Relaxed structures: R3m GeTe(11-20) on R-3m Bi2Se3(0001)

4 cells of GeTe(11-20) on 7 of Bi2Se3(0001), with [1-100] along [10-10]; the film is strained by +4.7% and −3.9% in the plane and −1.2% along its normal. The learned potential PET-MAD placed the film on the substrate, for up to three pairs of terminations. DFT then relaxed up to 6 Å on each side of the interface, with the rest of the substrate held and the rest of the film rigid, and the same atoms of each slab alone.

The strained slab of R3m GeTe(11-20) alone (44 Ge and 44 Te atoms), relaxed in r2SCAN+rVV10:
88
Lattice="0 7.1838 0 -14.5165 -3.5919 0 0 0 34.56" pbc="T T F"
Ge -11.149 3.296 6.793
Te -6.636 3.026 7.048
Te -13.88 -2.978 7.054
Te -10.453 0.678 7.074
Te -3.023 5.452 7.074
Ge -8.256 -2.04 7.33
Ge -4.613 0.425 7.347
Ge -0.943 2.905 7.381
Ge -8.217 1.769 8.918
Ge -4.639 4.227 8.939
Ge -1.062 6.736 8.926
Ge -11.655 -0.731 9.077
Te -6.625 -0.643 9.108
Te -3.048 1.87 9.121
Te -14.104 0.808 9.16
Te -10.099 4.059 9.191
Te -13.962 -2.596 11.188
Te -10.22 0.274 11.249
Ge -11.643 2.657 11.237
Te -6.621 2.887 11.213
Te -3.026 5.527 11.22
Ge -8.007 -1.936 11.285
Ge -4.433 0.686 11.358
Ge -0.868 3.348 11.368
Ge -11.684 -1.007 13.279
Te -6.603 -0.677 13.28
Ge -0.796 -0.109 13.279
Te -13.861 1.119 13.28
Ge -8.055 1.687 13.279
Te -2.974 2.017 13.28
Te -10.232 3.813 13.28
Ge -4.426 4.381 13.279
Te -13.861 -2.473 15.342
Ge -8.055 -1.905 15.341
Te -10.232 0.221 15.342
Ge -4.426 0.789 15.341
Ge -11.684 2.585 15.341
Te -6.603 2.915 15.342
Ge -0.796 3.483 15.341
Te -2.974 5.609 15.342
Ge -11.684 -1.007 17.404
Te -6.603 -0.677 17.404
Ge -0.796 -0.109 17.404
Te -13.861 1.119 17.404
Ge -8.055 1.687 17.404
Te -2.974 2.017 17.404
Te -10.232 3.813 17.404
Ge -4.426 4.381 17.404
Te -13.861 -2.473 19.467
Ge -8.055 -1.905 19.466
Te -10.232 0.221 19.467
Ge -4.426 0.789 19.466
Ge -11.684 2.585 19.466
Te -6.603 2.915 19.467
Ge -0.796 3.483 19.466
Te -2.974 5.609 19.467
Ge -11.684 -1.007 21.529
Te -6.603 -0.677 21.529
Ge -0.796 -0.109 21.529
Te -13.861 1.119 21.529
Ge -8.055 1.687 21.529
Te -2.974 2.017 21.529
Te -10.232 3.813 21.529
Ge -4.426 4.381 21.529
Ge -8.091 -1.987 23.477
Ge -4.462 0.707 23.477
Ge -11.72 2.503 23.477
Ge -0.832 3.401 23.477
Te -13.908 -2.518 23.603
Te -10.278 0.176 23.603
Te -6.649 2.87 23.603
Te -3.02 5.564 23.603
Te -6.664 -0.697 25.616
Te -13.922 1.099 25.616
Te -3.035 1.997 25.616
Te -10.293 3.793 25.616
Ge -11.862 -1.054 25.89
Ge -0.974 -0.156 25.89
Ge -8.233 1.64 25.89
Ge -4.604 4.334 25.89
Ge -4.662 0.551 27.341
Ge -11.921 2.347 27.341
Ge -1.033 3.245 27.341
Ge -8.292 5.04 27.341
Te -13.936 -2.457 27.764
Te -10.307 0.237 27.764
Te -6.678 2.931 27.764
Te -3.049 5.625 27.764
